Crystal record: TiMnTe8 (P422)

This crystal was built from TiTe4 (P4/mcc; itself a constructed crystal) by replacing 50% of the Ti by Mn in an ordered pattern.

The geometry is from PBEsol (our DFT code, 420 eV cutoff) under symmetry constraints. Values from the hybrid HSE06 (our DFT code) and the machine-learned potential PET-OMat-S follow a separate relaxation.

Computing times, on virtual CPUs of a shared AMD EPYC server
Method | k-points | One run
PBEsol (our DFT code) | 5×5×5 | 1.9 min on 1 CPU
r2SCAN (our DFT code) | 5×5×5 | 1.8 min on 1 CPU
HISS (our DFT code) | 5×5×5 | 1.8 min on 16 CPUs
HSE06 (our DFT code) | 5×5×5 | 2.3 min on 16 CPUs
HSE06 (VASP) | 6×6×6 | not given
PET-OMat-S | n/a | under 1 s on 1 CPU
PBEsol+DMFT (w2dynamics) | 6×6×6 | not given
One run is the wall time to compute the 10-atom cell from scratch, at fixed geometry with those k-points, plus any analysis of its bands, orbitals and charges, which differs between methods. HSE06 (VASP) takes its exact exchange from every second k-point along each axis. DMFT's k-points and times are for primitive cells, which can have fewer atoms, and one run covers its bands and all the iterations of its loop.

The formation energy's elemental references include antiferromagnetic fcc Mn. HSE06 tends to make a metal's bands too wide and its moments too large, so a GGA is often nearer to measurement. Bulk TiMnTe8 was computed with parallel spins. At its relaxed geometry under PBEsol, the lower of two antiparallel starts ends about 30 meV per magnetic atom higher, and no other order was tried.

data_TiMnTe8
_symmetry_space_group_name_H-M 'P422'
_symmetry_Int_Tables_number 89
_cell_length_a 6.353
_cell_length_b 6.353
_cell_length_c 6.85
_cell_angle_alpha 90
_cell_angle_beta 90
_cell_angle_gamma 90
loop_
_atom_site_label
_atom_site_fract_x
_atom_site_fract_y
_atom_site_fract_z
Mn1 0 0 0
Ti1 0 0 0.5
Te1 0.3198 0.1465 0.2446

Property | Method and value
Formation energy (eV/atom) | PBEsol gives −0.188, PET-OMat-S gives −0.215
Spin moment per atom (μB) | PBEsol gives 0.19, HSE06 gives 0.41
Volume per atom (Å³) | PBEsol gives 27.65, PET-OMat-S gives 30.37
Bulk modulus (GPa) | PBEsol gives 33, PET-OMat-S gives 22

It has no band gap in PBEsol, and the states at the Fermi level are mainly Te p and Mn d. It has none in HISS or HSE06 either. OFR2 in the program VASP has no result, as it failed a test of convergence. Dynamical mean-field theory (PBEsol+DMFT in w2dynamics; U = 6 eV and J = 0.76 eV on Mn d; U = 3.7 eV and J = 0.57 eV on Ti d; a static U of 2 eV on Te p) describes the paramagnet at 600 K. Such results depend on U and J, and some true Mott insulators stay metals. The paramagnet is a bad metal, in which d electrons of Mn scatter too strongly to form quasiparticles, so it has no mass enhancement. It has unscreened d moments of up to 2.5 μB.

At 0 K, PBEsol finds no imaginary vibration at the zone centre. Its PBEsol energy of mixing from TiTe4 and MnTe4 in the P4/mcc structure is +10 meV/atom.